Relaxed crystal structures

Cr2Re (Fd-3m), relaxed in r2SCAN:
{"group": "Fd-3m", "origin": 2, "cell": {"a": 6.672}, "sites": [["Cr", "16c", 0, 0, 0], ["Re", "8b", 0.375, 0.375, 0.375]]}
